Relaxed structures: F-43m GaN(111)A on Fd-3m Si(111)

4 cells of GaN(111)A on 3 of Si(111), with [1-10] along [1-21]; the film is strained by +4.6% and +4.6% in the plane and −1.7% along its normal. The learned potential PET-MAD placed the film on the substrate, for up to three pairs of terminations. DFT then relaxed up to 6 Å on each side of the interface, with the rest of the substrate held and the rest of the film rigid, and the same atoms of each slab alone.

The interface (36 Ga, 3 H, 36 N and 48 Si atoms), relaxed in r2SCAN+rVV10:
123
Lattice="0 6.6516 0 -5.7604 -3.3258 0 0 0 61.44" pbc="T T F"
H -3.829 0.006 6.94
H -5.749 3.332 6.94
H -1.909 3.332 6.94
Si -3.832 0.004 8.434
Si -5.752 3.33 8.434
Si -1.911 3.33 8.434
Si -5.753 1.111 9.19
Si -1.913 1.111 9.19
Si -3.833 4.437 9.19
Si -5.751 1.112 11.539
Si -1.911 1.112 11.539
Si -3.831 4.438 11.539
Si -5.751 -1.106 12.319
Si -3.831 2.22 12.319
Si -1.911 5.546 12.319
Si -1.92 -1.109 14.665
Si -3.84 2.217 14.665
Si 0 2.217 14.665
Si -3.84 0 15.449
Si 0 0 15.449
Si -1.92 3.326 15.449
Si -3.84 0 17.801
Si 0 0 17.801
Si -1.92 3.326 17.801
Si -3.84 -2.217 18.585
Si -1.92 1.109 18.585
Si 0 4.434 18.585
Si -3.84 -2.217 20.937
Si -1.92 1.109 20.937
Si 0 4.434 20.937
Si -1.92 -1.109 21.721
Si -3.84 2.217 21.721
Si 0 2.217 21.721
Si -1.92 -1.109 24.072
Si -3.84 2.217 24.072
Si 0 2.217 24.072
Si -3.84 0 24.856
Si 0 0 24.856
Si -1.92 3.326 24.856
Si -3.878 0.015 27.209
Si -5.758 3.276 27.209
Si -1.877 3.347 27.212
Si -1.922 1.105 27.885
Si -3.841 4.426 27.899
Si -5.756 1.105 28.179
Si -3.923 -2.219 30.206
Si -1.96 1.038 30.185
Si -0.269 4.274 30.625
Si -2.187 -1.036 31.167
Si -0.081 1.943 31.184
Si -3.442 2.432 31.369
N -4.902 1.591 31.743
Ga -5.461 -1.966 33.584
Ga -2.487 -0.45 33.565
Ga -5.328 1.332 33.646
Ga -2.542 2.925 33.586
N -4.403 -0.358 34.208
N -1.598 1.248 34.223
N -4.479 3.03 34.249
N -1.503 4.546 34.202
Ga -4.42 -0.378 36.158
Ga -1.571 1.266 36.164
Ga -4.448 2.974 36.178
Ga -1.539 4.582 36.157
N -3.487 1.296 36.76
N -0.585 2.923 36.756
N -3.46 4.615 36.759
N -0.607 6.26 36.764
Ga -3.475 1.279 38.706
Ga -0.595 2.942 38.706
Ga -3.475 4.605 38.706
Ga -0.595 6.268 38.706
N -5.395 -2.047 39.305
N -2.515 -0.384 39.305
N -5.395 1.279 39.305
N -2.515 2.942 39.305
Ga -5.395 -2.047 41.257
Ga -2.515 -0.384 41.257
Ga -5.395 1.279 41.257
Ga -2.515 2.942 41.257
N -4.435 -0.384 41.856
N -1.555 1.279 41.856
N -4.435 2.942 41.856
N -1.555 4.605 41.856
Ga -4.435 -0.384 43.808
Ga -1.555 1.279 43.808
Ga -4.435 2.942 43.808
Ga -1.555 4.605 43.808
N -3.475 1.279 44.407
N -0.595 2.942 44.407
N -3.475 4.605 44.407
N -0.595 6.268 44.407
Ga -3.475 1.279 46.359
Ga -0.595 2.942 46.359
Ga -3.475 4.605 46.359
Ga -0.595 6.268 46.359
N -5.395 -2.047 46.959
N -2.515 -0.384 46.959
N -5.395 1.279 46.959
N -2.515 2.942 46.959
Ga -5.395 -2.047 48.91
Ga -2.515 -0.384 48.91
Ga -5.395 1.279 48.91
Ga -2.515 2.942 48.91
N -4.435 -0.384 49.51
N -1.555 1.279 49.51
N -4.435 2.942 49.51
N -1.555 4.605 49.51
Ga -1.555 4.603 51.424
Ga -4.424 -0.364 51.467
Ga -1.579 1.277 51.467
Ga -4.423 2.921 51.468
N -3.476 1.278 52.033
N -0.583 2.917 52.057
N -3.503 4.605 52.059
N -0.582 6.289 52.058
Ga -3.475 1.277 54.049
Ga -0.751 3.212 53.981
Ga -3.157 4.602 53.98
Ga -0.754 5.988 53.978
N -2.528 -0.366 54.517
N -5.371 1.276 54.517
N -2.526 2.917 54.514

The strained slab of F-43m GaN(111)A alone (36 Ga and 36 N atoms), relaxed in r2SCAN+rVV10:
72
Lattice="0 6.6516 0 -5.7604 -3.3258 0 0 0 35.84" pbc="T T F"
N -3.479 1.268 6.876
Ga -2.642 -0.181 7.915
Ga -5.153 1.269 7.915
Ga -2.643 2.718 7.915
N -1.559 4.596 8.338
Ga -5.399 -2.057 8.486
N -4.473 -0.452 8.732
N -1.492 1.269 8.732
N -4.473 2.99 8.732
Ga -1.559 4.595 10.417
Ga -4.439 -0.393 10.657
Ga -1.56 1.269 10.657
Ga -4.439 2.931 10.657
N -3.48 1.269 11.204
N -0.613 2.956 11.194
N -3.453 4.595 11.194
N -0.613 6.234 11.194
Ga -3.481 1.27 13.145
Ga -0.6 2.932 13.145
Ga -3.481 4.595 13.145
Ga -0.6 6.258 13.145
N -5.401 -2.056 13.745
N -2.521 -0.393 13.745
N -5.401 1.27 13.745
N -2.521 2.933 13.745
Ga -5.401 -2.056 15.696
Ga -2.521 -0.393 15.696
Ga -5.401 1.27 15.696
Ga -2.521 2.932 15.696
N -4.441 -0.393 16.296
N -1.56 1.27 16.296
N -4.441 2.932 16.296
N -1.56 4.595 16.296
Ga -4.441 -0.393 18.247
Ga -1.56 1.27 18.247
Ga -4.441 2.932 18.247
Ga -1.56 4.595 18.247
N -3.481 1.27 18.846
N -0.6 2.933 18.846
N -3.481 4.595 18.846
N -0.6 6.258 18.846
Ga -3.481 1.27 20.798
Ga -0.6 2.932 20.798
Ga -3.481 4.595 20.798
Ga -0.6 6.258 20.798
N -5.401 -2.056 21.398
N -2.521 -0.393 21.398
N -5.401 1.27 21.398
N -2.521 2.933 21.398
Ga -5.401 -2.056 23.349
Ga -2.521 -0.393 23.349
Ga -5.401 1.27 23.349
Ga -2.521 2.932 23.349
N -4.441 -0.393 23.949
N -1.56 1.27 23.949
N -4.441 2.932 23.949
N -1.56 4.595 23.949
Ga -4.429 -0.374 25.906
Ga -1.584 1.267 25.906
Ga -4.429 2.912 25.907
Ga -1.561 4.593 25.863
N -3.481 1.268 26.472
N -0.588 2.907 26.496
N -3.509 4.595 26.498
N -0.588 6.28 26.497
Ga -0.756 3.202 28.42
Ga -3.163 4.592 28.419
Ga -0.76 5.978 28.418
Ga -3.48 1.267 28.488
N -2.533 -0.375 28.956
N -5.377 1.267 28.956
N -2.532 2.908 28.953
